Relaxed structures from a DFT study of these cases:
- an O vacancy with 2 N in place of 2 O beside it near the interface of amorphous HfO2 on amorphous InGa3Zn2O8
- an O vacancy near the interface of amorphous HfO2 on amorphous InGa3Zn2O8

They can include metastable forms and reference structures, such as a clean host or a free molecule. Learned potentials proposed many of the starting structures, and made any amorphous part.

A periodic cell (Ga30Hf40In10N2O157Zn20, charge +2), relaxed in r2SCAN:
259
Lattice="11 0 0 0 11 0 0 0 25.96" pbc="T T T"
O 6.297 8.38 0.024
Ga 0.877 4.853 0.205
O 0.631 1.336 0.388
Ga 1.835 9.373 0.566
O 4.535 5.744 0.722
O 4.298 10.98 0.664
O 0.54 8.083 0.833
O 3.466 8.456 0.913
Zn 4.79 1.883 0.987
O 10.303 5.855 0.953
In 9.752 2.438 1.11
O 7.728 9.946 1.339
Zn 7.312 0.843 1.742
O 1.861 5.519 1.682
O 7.218 5.877 1.731
Zn 7.114 7.976 1.807
In 9.813 9.812 1.86
Zn 5.743 4.575 2.05
O 1.064 10.381 1.958
Ga 1.425 1.305 2.133
O 6.25 2.624 2.138
Ga 4.532 9.767 2.095
O 3.18 2.026 2.166
Ga 0.547 6.795 2.277
O 0.624 3.047 2.395
O 9.069 7.784 2.384
O 9.361 0.866 2.498
In 3.504 6.761 2.463
O 8.954 3.747 2.57
Ga 8.938 5.637 2.558
Zn 2.652 3.841 2.686
O 5.27 8.075 2.859
O 5.813 0.052 2.992
O 1.756 7.868 3.171
O 4.281 4.868 3.35
O 3.383 10.168 3.487
Zn 7.577 2.919 3.597
O 10.648 5.811 3.573
Zn 4.09 1.01 3.682
Ga 1.54 9.686 3.74
Ga 0.203 4.082 3.901
O 10.348 9.659 4.025
O 1.218 0.791 4.086
O 8.251 6.049 4.346
In 10.131 0.822 4.534
In 9.117 7.956 4.543
Ga 6.789 10.648 4.48
O 1.947 4.239 4.6
Ga 5.525 7.849 4.7
O 7.146 8.884 4.715
O 3.557 6.854 4.85
O 8.076 0.945 4.978
O 10.315 2.989 5.09
Ga 3.558 4.988 5.136
O 3.774 2.032 5.216
O 6.752 3.548 5.152
Ga 7.327 5.186 5.637
O 1.655 9.322 5.589
O 5.966 6.411 5.726
O 5.897 0.263 5.983
In 1.961 1.432 5.987
Ga 2.819 8.035 6.019
Zn 5.215 2.828 6.14
O 4.617 8.7 6.327
O 9.784 7.942 6.524
O 10.87 0.394 6.607
Zn 0.047 9.395 6.658
Ga 7.495 1.096 6.779
O 4.214 4.45 6.791
Ga 10.533 3.447 6.856
Ga 4.734 10.404 7.079
O 3.05 0.113 7.343
O 10.599 5.214 7.325
O 1.153 2.737 7.387
O 8.006 5.215 7.392
Zn 5.751 7.254 7.388
O 6.416 2.321 7.622
O 2.175 7.446 7.649
O 9.214 2.386 7.681
Ga 9.226 6.633 7.703
O 8.357 10.794 7.825
Zn 1.158 5.857 8.07
Ga 9.976 0.699 8.261
O 7.438 7.683 8.276
O 5.754 10.402 8.618
Ga 4.326 4.497 8.671
O 0.441 9.837 8.673
In 7.799 3.564 8.786
Ga 7.394 9.453 8.85
O 4.649 6.669 8.87
Ga 2.176 10.576 8.858
Zn 1.886 2.916 9.123
Zn 5.567 1.415 9.229
O 3.958 2.695 9.242
O 2.499 4.962 9.185
Ga 3.117 7.614 9.245
O 10.289 6.999 9.308
O 6.041 4.536 9.566
O 3.409 9.4 9.592
Ga 10.513 8.767 9.899
O 1.947 0.983 10.008
O 7.321 1.818 10.084
O 10.018 0.938 10.15
In 6.399 6.541 10.157
O 8.801 9.494 10.164
O 0.551 3.373 10.617
O 1.997 7.228 10.636
O 6.372 8.788 10.577
O 8.757 4.132 10.751
Ga 4.834 9.847 10.789
Ga 9.805 5.849 10.911
O 5.046 0.642 11.018
Ga 8.362 0.587 10.995
Ga 2.124 5.376 11.04
O 8.232 6.834 11.081
Zn 0.707 0.211 11.245
In 3.499 1.962 11.294
N 0.373 4.722 11.268
O 0.27 9.292 11.543
Zn 7.113 3.248 11.564
O 3.232 4.008 11.719
O 5.164 6.452 11.846
Ga 7.898 8.578 11.76
In 10.112 2.687 11.945
Ga 1.227 7.851 12.331
O 4.331 9.157 12.405
O 8.049 10.401 12.431
Ga 4.6 4.901 12.527
O 10.657 6.769 12.463
O 8.215 1.871 12.564
O 2.612 0.827 12.789
O 10.853 0.871 12.821
O 5.814 3.582 12.864
O 2.229 6.202 12.927
Zn 5.569 7.855 13.175
O 7.492 7.957 13.466
Zn 9.848 10.302 13.466
Zn 3.286 10.065 13.612
O 0.288 3.223 13.71
Hf 0.455 5.208 13.667
O 1.873 8.466 14.041
Hf 7.241 0.756 14.177
Hf 1.384 1.317 14.334
O 4.279 5.207 14.368
Zn 8.446 6.788 14.642
Hf 3.078 6.859 14.762
O 5.621 1.87 14.927
Hf 5.595 3.873 15.044
O 4.806 7.858 14.967
O 0.131 10.54 14.975
O 8.52 10.533 15.045
O 7.297 4.844 15.085
N 9.999 5.669 15.088
O 5.813 10.464 15.108
O 8.434 2.086 15.266
O 1.656 5.445 15.314
O 2.735 10.753 15.339
O 2.826 2.4 15.436
Hf 9.002 3.994 15.822
O 0.395 1.745 16.062
Hf 4.456 0.702 16.231
Hf 9.705 0.711 16.234
Hf 1.239 9.356 16.248
O 7.702 7.525 16.37
Hf 6.043 8.813 16.366
O 2.445 7.658 16.579
O 10.71 7.929 16.693
Hf 0.433 6 16.858
O 10.814 3.963 16.97
O 5.438 4.052 17.031
Hf 1.754 2.902 17.145
O 4.59 9.839 17.412
O 5.892 1.191 17.626
O 8.316 4.425 17.58
O 5.29 7.302 17.625
O 10.098 10.284 17.601
Hf 8.964 8.428 17.828
O 3.419 1.837 17.89
O 9.355 1.795 17.945
O 2.009 4.801 17.941
Hf 6.702 5.773 17.863
O 7.321 9.692 17.89
O 2.004 10.087 17.883
Hf 3.494 8.167 18.407
O 0.944 1.786 18.691
Hf 5.244 2.874 18.785
O 10.641 5.76 18.8
Hf 10.013 3.631 18.919
O 8.068 6.873 18.858
O 1.566 7.626 19.079
Hf 6.481 0.08 19.312
Hf 10.116 0.444 19.317
Hf 2.647 0.486 19.374
O 5.957 4.86 19.421
O 3.704 6.458 19.61
O 10.006 8.4 19.586
O 6.903 2.164 19.793
Hf 1.701 5.685 19.834
O 4.639 0.957 19.98
O 3.41 9.5 20.009
O 8.736 4.497 20.155
O 0.787 10.753 20.24
O 8.38 10.84 20.153
O 0.615 3.96 20.302
O 4.169 3.434 20.416
O 9.826 2.1 20.517
Hf 9.392 6.446 20.467
Hf 0.798 8.748 20.607
O 6.163 9.791 20.935
O 2.353 1.628 21.133
Hf 4.656 5.347 21.146
O 0.32 6.758 21.289
Hf 7.605 3.274 21.364
O 8.074 7.681 21.393
Hf 0.554 2.352 21.544
O 2.58 5.56 21.684
Hf 4.371 9.06 21.848
Hf 8.084 9.627 21.861
Hf 4.201 2.032 22.019
O 6.57 4.897 21.963
O 5.269 7.187 21.977
O 10.236 9.477 21.968
O 2.291 8.411 22.066
O 9.05 5.583 22.413
O 6.217 2.138 22.512
O 4.213 10.974 22.512
O 4.206 3.991 22.89
Hf 7.201 6.648 22.948
O 8.68 2.805 23.005
O 0.465 3.501 23.143
Hf 1.641 6.738 23.061
O 0.417 0.951 23.229
O 7.173 8.698 23.515
O 8.662 10.764 23.52
Hf 10.667 10.17 23.781
Hf 9.628 4.402 23.93
O 3.167 1.724 24.017
O 0.355 8.215 23.954
O 4.266 8.927 24.003
Hf 7.108 2.187 24.441
O 3.12 6.358 24.375
O 0.322 5.794 24.504
O 5.807 5.967 24.467
Hf 3.926 10.867 24.556
O 6.07 0.303 24.693
Hf 1.266 2.186 24.672
O 8.532 6.522 24.684
Hf 4.142 4.48 24.789
O 1.918 10.31 24.96
O 8.017 3.923 25.119
Hf 7.496 9.953 25.175
O 5.416 2.997 25.401
Hf 10.221 7.365 25.393
Hf 4.639 7.468 25.355
O 10.68 3.502 25.544
O 2.333 3.829 25.478
O 9.609 9.405 25.511
Zn 7.22 5.517 25.826
O 8.212 1.267 25.911

A periodic cell (Ga30Hf40In10N2O157Zn20, charge +2), relaxed in r2SCAN:
259
Lattice="11 0 0 0 11 0 0 0 25.96" pbc="T T T"
Ga 0.879 4.837 0.208
O 0.627 1.309 0.358
Ga 1.827 9.337 0.542
O 4.286 10.977 0.648
O 4.525 5.73 0.711
O 0.608 7.983 0.774
O 10.278 5.817 0.943
O 3.473 8.451 0.902
Zn 4.768 1.877 0.993
In 9.732 2.434 1.088
O 7.695 9.95 1.325
Zn 7.282 0.846 1.725
O 1.841 5.49 1.694
O 7.183 5.865 1.706
Zn 7.093 7.964 1.79
In 9.781 9.818 1.837
O 1.019 10.337 1.914
Ga 1.393 1.278 2.112
O 6.224 2.605 2.137
Zn 5.73 4.561 2.096
Ga 4.503 9.763 2.089
O 3.149 2.008 2.164
Ga 0.506 6.76 2.272
O 9.065 7.776 2.318
O 0.582 3.02 2.363
O 9.328 0.858 2.465
O 8.885 3.711 2.545
Ga 8.895 5.593 2.528
In 3.465 6.758 2.461
Zn 2.636 3.82 2.694
O 5.234 8.066 2.849
O 5.765 0.042 2.974
O 1.698 7.851 3.155
O 4.245 4.888 3.362
O 3.331 10.155 3.461
Zn 7.562 2.844 3.633
O 10.584 5.78 3.559
Zn 4.053 0.996 3.689
Ga 1.492 9.657 3.717
Ga 0.163 4.05 3.876
O 1.155 0.739 4.035
O 10.293 9.636 3.991
O 8.156 6.048 4.276
In 10.07 0.783 4.5
In 9.065 7.932 4.488
Ga 6.743 10.642 4.461
O 1.896 4.244 4.554
Ga 5.462 7.876 4.698
O 7.108 8.879 4.678
O 8.006 0.979 4.92
O 3.454 6.881 4.857
O 10.226 2.939 5.009
O 6.604 3.543 5.099
Ga 3.462 5.034 5.144
O 3.677 1.958 5.246
Ga 7.197 5.185 5.54
O 1.606 9.336 5.582
O 5.872 6.428 5.711
O 5.859 0.244 5.96
In 1.891 1.23 5.972
Zn 5.061 2.875 6.148
Ga 2.75 8.035 6.079
O 4.562 8.695 6.31
O 9.706 7.891 6.47
O 10.799 0.313 6.561
Ga 7.436 1.125 6.748
Zn 10.992 9.306 6.668
Ga 10.418 3.376 6.779
O 4.07 4.502 6.817
Ga 4.721 10.385 7.083
O 10.483 5.139 7.204
O 1.051 2.651 7.263
O 7.885 5.192 7.275
O 3.014 0.024 7.377
Zn 5.606 7.23 7.402
O 6.283 2.309 7.583
O 9.063 2.311 7.566
Ga 9.08 6.594 7.621
O 2.016 7.463 7.674
O 8.278 10.766 7.769
Zn 0.91 5.906 8.077
Ga 9.894 0.628 8.193
O 7.355 7.639 8.243
O 5.734 10.391 8.605
In 7.64 3.609 8.673
Ga 4.206 4.658 8.721
O 0.373 9.764 8.665
Ga 7.411 9.429 8.83
Ga 2.179 10.277 8.846
Zn 1.831 2.474 8.922
O 4.514 6.643 8.881
Zn 5.456 1.499 9.189
O 3.771 2.867 9.173
O 10.173 6.839 9.205
O 2.311 5.441 9.434
Ga 2.814 7.372 9.424
O 3.439 9.138 9.549
O 5.953 4.614 9.588
O 1.972 0.672 9.981
O 9.939 1.017 10.036
Ga 10.679 8.58 9.963
O 7.142 2.046 10.117
In 6.365 6.632 10.142
O 8.932 9.343 10.07
O 8.716 4.202 10.415
O 6.408 8.858 10.492
O 1.31 7.771 10.647
Ga 4.819 9.884 10.644
O 1.186 3.002 10.667
O 4.802 0.702 10.796
Ga 9.574 5.817 10.753
Ga 8.336 1.01 10.999
Zn 0.489 0.258 11.079
Ga 1.67 4.782 11.079
In 3.295 2.056 11.2
O 8.179 6.893 11.203
Zn 7.164 3.502 11.588
Ga 7.959 8.825 11.621
O 3.268 4.115 11.783
N 10.938 5.133 11.832
O 5.153 6.626 11.838
In 10.422 3.009 11.916
O 10.925 9.459 11.892
O 7.797 10.759 12.226
O 4.435 9.321 12.353
O 8.484 2.218 12.51
Ga 4.651 5.041 12.483
Ga 1.04 8.033 12.574
O 0.092 1.136 12.767
O 2.941 1.069 12.964
O 5.934 3.83 12.986
O 2.09 6.452 12.982
Zn 5.667 8.033 13.113
O 7.543 8.383 13.339
Zn 10.185 10.433 13.395
Zn 3.446 10.265 13.573
O 10.581 7.27 13.681
O 0.777 3.413 13.793
Hf 0.513 5.41 13.915
Hf 7.428 0.798 14.069
O 2.047 8.746 14.102
Hf 1.569 1.603 14.261
O 4.24 5.361 14.301
Zn 8.923 7.735 14.451
Hf 3.177 7.039 14.703
O 8.864 10.658 14.817
O 5.84 1.921 14.887
O 4.937 7.994 14.931
O 0.409 10.812 14.966
Hf 5.197 3.816 15.132
O 8.607 2.144 15.237
O 6.132 10.529 15.193
O 3.018 10.907 15.405
O 3.294 2.712 15.481
O 1.827 5.68 15.462
O 6.958 4.957 15.602
N 10.243 5.413 15.774
Hf 8.658 4.042 15.92
Hf 9.97 0.869 16.145
O 0.725 1.923 16.125
O 7.998 7.843 16.119
Hf 1.489 9.53 16.148
Hf 4.728 0.724 16.231
Hf 6.179 8.818 16.357
O 10.764 4.219 16.635
O 2.631 7.781 16.598
O 10.925 8.128 16.653
Hf 0.776 6.324 17.093
Hf 2.071 2.962 17.2
O 5.215 3.993 17.159
O 4.764 9.853 17.486
O 10.065 10.413 17.526
O 5.418 7.272 17.588
O 6.069 1.222 17.676
O 8.278 4.231 17.773
Hf 6.675 5.655 17.834
Hf 9.075 8.482 17.774
O 3.559 1.765 17.891
O 9.59 1.92 17.874
O 2.099 10.142 17.895
O 2.08 4.797 18.046
O 7.4 9.643 17.957
Hf 3.628 8.173 18.42
O 1.116 1.914 18.723
O 8.164 6.826 18.663
O 10.719 5.743 18.795
Hf 5.311 2.829 18.871
Hf 10.118 3.699 18.906
O 1.626 7.545 18.961
Hf 6.544 0.033 19.324
Hf 10.152 0.499 19.268
Hf 2.704 0.506 19.379
O 6.038 4.798 19.471
O 10.107 8.388 19.538
O 3.798 6.488 19.657
O 6.99 2.114 19.852
Hf 1.784 5.668 19.949
O 4.697 0.946 20.002
O 3.394 9.473 20.032
O 8.463 10.83 20.136
O 8.862 4.502 20.194
O 0.802 10.776 20.182
O 4.173 3.435 20.444
O 0.689 3.988 20.366
Hf 9.436 6.476 20.424
O 9.886 2.133 20.476
Hf 0.888 8.768 20.556
O 6.213 9.78 20.957
O 2.398 1.599 21.173
Hf 4.735 5.334 21.194
O 0.393 6.773 21.246
O 8.087 7.676 21.319
Hf 7.676 3.269 21.358
Hf 0.599 2.338 21.547
O 2.662 5.584 21.754
Hf 8.16 9.615 21.842
Hf 4.409 9.049 21.868
O 10.322 9.458 21.935
O 6.642 4.893 21.983
O 5.324 7.185 21.994
Hf 4.235 2.026 22.054
O 2.308 8.421 22.075
O 9.128 5.64 22.408
O 6.258 2.146 22.513
O 4.25 10.962 22.516
O 4.261 3.988 22.911
Hf 7.261 6.654 22.947
O 8.73 2.805 22.997
O 0.497 3.496 23.142
Hf 1.653 6.756 23.097
O 0.452 0.943 23.214
O 7.265 8.686 23.499
O 8.727 10.744 23.5
Hf 10.72 10.156 23.773
Hf 9.653 4.41 23.925
O 0.343 8.192 23.948
O 3.19 1.71 24.024
O 4.294 8.91 23.998
Hf 7.113 2.188 24.436
O 3.126 6.367 24.393
O 0.336 5.785 24.512
O 5.825 5.963 24.455
Hf 3.934 10.849 24.557
O 6.082 0.289 24.672
Hf 1.279 2.185 24.668
O 8.542 6.472 24.687
Hf 4.157 4.48 24.816
O 1.915 10.269 24.929
O 8.045 3.897 25.121
Hf 7.524 9.965 25.165
O 5.427 2.988 25.404
Hf 10.214 7.352 25.403
Hf 4.664 7.454 25.363
O 10.691 3.486 25.53
O 2.345 3.82 25.48
O 9.64 9.401 25.525
Zn 7.211 5.474 25.816
O 8.215 1.23 25.88
O 6.326 8.374 25.947

A periodic cell (Ga30Hf40In10N2O157Zn20, charge +3, net moment 1 μB), relaxed in r2SCAN:
259
Lattice="11 0 0 0 11 0 0 0 25.96" pbc="T T T"
O 6.381 8.355 0.022
Ga 0.887 4.815 0.243
O 0.632 1.31 0.381
Ga 1.853 9.321 0.567
O 4.577 5.708 0.739
O 4.34 10.979 0.667
O 0.546 8.046 0.859
O 3.504 8.435 0.911
Zn 4.791 1.887 0.998
O 10.295 5.813 0.992
In 9.751 2.424 1.102
O 7.674 9.966 1.327
Zn 7.272 0.852 1.725
O 1.879 5.51 1.696
O 7.225 5.854 1.707
Zn 7.122 7.935 1.79
In 9.839 9.813 1.817
O 1.091 10.364 1.931
Ga 1.432 1.301 2.12
Zn 5.765 4.561 2.118
Ga 4.543 9.767 2.098
O 3.187 2.03 2.175
O 6.258 2.603 2.16
Ga 0.567 6.767 2.303
O 9.025 7.816 2.306
O 0.619 3.052 2.37
O 9.326 0.832 2.465
Ga 8.935 5.58 2.542
In 3.517 6.77 2.469
O 8.907 3.701 2.56
Zn 2.683 3.841 2.721
O 5.289 8.082 2.85
O 5.817 0.064 2.994
O 1.759 7.865 3.175
O 4.29 4.915 3.389
O 3.39 10.162 3.484
O 10.615 5.808 3.58
Zn 4.088 1.008 3.699
Zn 7.603 2.832 3.671
Ga 1.534 9.678 3.721
Ga 0.212 4.075 3.895
O 1.183 0.769 4.038
O 10.342 9.639 3.964
O 8.186 6.072 4.269
In 10.101 0.794 4.506
In 9.093 7.961 4.484
Ga 6.777 10.665 4.499
O 1.942 4.305 4.564
Ga 5.49 7.904 4.711
O 7.14 8.902 4.701
O 8.038 1.01 4.937
O 3.517 6.94 4.874
O 10.268 2.968 5.019
O 6.634 3.572 5.11
Ga 3.51 5.089 5.167
O 3.7 1.967 5.253
Ga 7.232 5.215 5.541
O 1.659 9.409 5.594
O 5.906 6.452 5.719
O 5.901 0.27 6
In 1.919 1.216 5.988
Zn 5.084 2.893 6.138
Ga 2.811 8.108 6.087
O 4.619 8.745 6.347
O 9.777 7.927 6.442
O 10.814 0.335 6.559
Zn 0.048 9.341 6.701
Ga 7.472 1.157 6.78
Ga 10.473 3.413 6.79
O 4.105 4.52 6.83
Ga 4.774 10.423 7.149
O 1.087 2.651 7.269
O 10.517 5.168 7.262
O 7.918 5.258 7.278
O 3.064 0.074 7.426
Zn 5.709 7.283 7.405
O 9.089 2.348 7.547
O 6.297 2.356 7.588
Ga 9.097 6.683 7.614
O 2.064 7.542 7.675
O 8.312 10.794 7.799
Zn 0.951 5.991 8.07
Ga 9.925 0.67 8.206
O 7.419 7.718 8.247
In 7.693 3.651 8.641
Ga 4.243 4.696 8.723
O 0.413 9.866 8.699
O 5.777 10.488 8.684
Zn 1.896 2.565 8.927
O 4.579 6.705 8.863
Ga 7.455 9.479 8.894
Ga 2.221 10.37 8.91
Zn 5.449 1.59 9.22
O 3.811 2.911 9.245
O 10.201 6.976 9.169
O 2.417 5.483 9.384
Ga 2.894 7.452 9.402
O 6.008 4.648 9.605
O 3.496 9.236 9.6
O 2.001 0.809 10.01
O 9.906 1.075 10.04
Ga 10.739 8.687 10.022
O 7.171 2.078 10.065
In 6.293 6.672 10.213
O 8.949 9.362 10.164
O 8.842 4.223 10.382
O 1.012 3.19 10.547
O 6.401 8.864 10.53
Ga 9.55 5.932 10.628
O 1.415 7.824 10.585
Ga 4.871 9.966 10.711
O 4.862 0.799 10.88
Ga 8.299 1.001 11.038
Ga 1.743 4.851 11.012
Zn 0.514 0.36 11.098
O 8.122 6.872 11.201
In 3.295 2.035 11.337
Zn 7.087 3.538 11.483
N 0.027 5.402 11.63
In 10.257 3.036 11.728
Ga 7.945 8.796 11.691
O 3.251 4.094 11.8
O 0.09 9.566 11.837
O 4.997 6.757 11.861
O 7.669 10.726 12.196
O 8.345 2.296 12.461
Ga 1.21 8.086 12.493
O 4.51 9.553 12.473
Ga 4.489 5.184 12.555
O 10.763 1.14 12.677
O 5.992 4.136 12.873
O 2.553 0.991 12.964
O 2.254 6.47 12.951
O 10.644 7.307 13.176
Zn 5.604 8.129 13.175
O 0.69 3.543 13.361
O 7.535 8.252 13.406
Zn 10.143 10.355 13.366
Zn 3.339 10.328 13.705
Hf 0.446 5.5 13.764
Hf 7.128 0.692 14.051
Hf 1.131 1.743 14.189
O 2.025 8.73 14.166
O 5.388 1.883 14.422
O 4.217 5.284 14.444
Zn 8.57 7.03 14.415
N 9.528 5.368 14.701
O 8.728 10.568 14.67
Hf 3.165 7.033 14.787
Hf 5.561 3.868 14.932
O 4.918 8.005 14.989
O 0.38 10.914 15.092
O 5.987 10.602 15.325
O 7.975 1.997 15.373
O 10.523 2.305 15.403
O 1.58 5.781 15.412
O 2.487 2.342 15.57
O 3.151 10.646 15.636
O 7.085 4.751 15.778
Hf 9.047 3.728 15.924
Hf 9.604 0.704 16.087
Hf 4.504 1.091 16.142
Hf 1.452 9.559 16.248
O 7.86 7.606 16.271
Hf 6.162 8.853 16.481
O 10.89 7.899 16.647
O 4.797 3.247 16.674
O 2.644 7.722 16.697
O 0.126 4.171 16.992
Hf 1.929 3.076 17.327
Hf 0.953 6.274 17.286
O 5.429 7.16 17.536
O 10.307 10.326 17.468
O 5.89 1.093 17.621
Hf 7.022 5.799 17.644
O 8.684 4.462 17.676
O 7.619 9.78 17.743
O 9.341 1.834 17.829
Hf 9.189 8.448 17.756
O 3.374 1.727 18.017
O 2.119 10.051 18.001
O 2.361 4.892 18.145
O 5.035 9.614 18.069
O 0.812 1.92 18.536
Hf 3.731 8.04 18.512
Hf 5.271 2.773 18.74
O 8.286 6.895 18.773
Hf 10.189 3.637 18.894
O 6.085 4.619 18.868
O 10.841 5.732 18.958
O 1.698 7.469 19.045
Hf 10.115 0.467 19.192
Hf 6.463 10.916 19.239
Hf 2.743 0.393 19.448
O 10.206 8.414 19.536
O 6.948 2.041 19.763
O 3.889 6.469 19.822
O 4.685 0.893 20.049
Hf 1.819 5.613 20.083
O 8.441 10.745 20.085
O 8.902 4.482 20.215
O 3.289 9.41 20.153
O 0.775 10.837 20.223
O 0.785 3.882 20.37
O 9.849 2.081 20.472
O 4.333 3.459 20.452
Hf 9.509 6.445 20.478
Hf 0.96 8.79 20.581
O 6.204 9.728 20.968
O 2.406 1.645 21.123
Hf 7.702 3.176 21.248
Hf 4.726 5.307 21.324
O 0.45 6.783 21.331
O 8.134 7.67 21.342
Hf 0.564 2.231 21.559
O 6.692 4.889 21.809
Hf 8.167 9.609 21.812
O 2.675 5.546 21.886
Hf 4.424 9.025 21.916
Hf 4.266 1.997 22.016
O 10.35 9.438 21.964
O 5.35 7.163 22.093
O 2.317 8.429 22.196
O 6.276 2.126 22.494
O 9.167 5.651 22.452
O 4.242 10.948 22.535
Hf 7.291 6.64 22.938
O 8.729 2.785 22.959
O 4.302 3.955 22.953
O 0.489 3.439 23.141
O 0.486 0.9 23.24
Hf 1.655 6.777 23.173
O 7.274 8.668 23.506
O 8.725 10.744 23.495
Hf 10.716 10.131 23.788
Hf 9.68 4.357 23.9
O 3.199 1.707 24.036
O 0.343 8.185 24.031
O 4.343 8.913 24.048
Hf 7.127 2.167 24.397
O 5.85 5.921 24.461
O 3.148 6.359 24.466
O 0.338 5.771 24.562
Hf 3.942 10.855 24.576
O 6.098 0.287 24.657
Hf 1.296 2.174 24.679
O 8.53 6.487 24.719
Hf 4.171 4.453 24.855
O 1.949 10.261 24.964
O 8.067 3.866 25.102
Hf 7.532 9.952 25.128
O 5.458 2.97 25.415
Hf 10.195 7.324 25.449
Hf 4.699 7.427 25.364
O 10.698 3.479 25.546
O 2.356 3.802 25.511
O 9.618 9.402 25.547
Zn 7.234 5.431 25.817
O 8.204 1.213 25.912
